Ca4BiI5 (I4/mmm)

This crystal was built from Mg4AsI5 (I4/mmm; itself a randomly generated crystal) by replacing Mg by Ca, then replacing As by Bi.

The geometry is from PBE+D3(BJ) (VASP, 450 eV cutoff) under symmetry constraints. Single-point runs followed with the hybrid HSE06@PBE (GPAW) and GLLB-SC (GPAW). Values from the machine-learned potential PET-OMAD-S+D3(BJ) follow a separate relaxation.

Computing times, on virtual CPUs of a shared server
Method | k-points | One run
PBE+D3(BJ) (VASP) | 4×4×4 | not given
GLLB-SC (GPAW) | 4×4×4 | 18 min on 2 CPUs
HSE06@PBE (GPAW) | 3×3×3 | 10 min on 4 CPUs
PET-OMAD-S+D3(BJ) | n/a | under 1 s on 1 CPU
One run is the wall time to compute the 10-atom cell from scratch, at fixed geometry with those k-points, plus any analysis of its bands, orbitals and charges, which differs between methods.

A machine-learned potential finds that this structure, once disturbed, distorts and gains at least 70 meV per atom. Spin-orbit coupling is left out of the properties listed below, though the crystal holds Bi and I. The formation energy's elemental references include the I2 molecule.

Tetragonal, I4/mmm (No. 139), with a = 6.261 Å, c = 20.829 Å
Ca 4c (0, 1/2, 0), 4e (0, 0, 0.3535)
Bi 2b (0, 0, 1/2)
I 2a (0, 0, 0), 8g (0, 1/2, 0.1536)

At 0 K, PET-OMAD-S+D3(BJ) finds almost no stiffness against one strain.

Band gap (eV): PBE+D3(BJ) gives 1.67, HSE06@PBE gives 2.55, GLLB-SC gives 3.35
Formation energy (eV/atom): PBE+D3(BJ) gives −1.595, PET-OMAD-S+D3(BJ) gives −1.630
Volume per atom (Å³): PBE+D3(BJ) gives 40.83, PET-OMAD-S+D3(BJ) gives 37.84
Harmonic-mean electron mass (m_e): PBE+D3(BJ) gives 0.396
Harmonic-mean hole mass (m_e): PBE+D3(BJ) gives 0.52

In PBE+D3(BJ) the gap is direct; the valence edge is mainly Bi p; the conduction edge is mainly Ca d.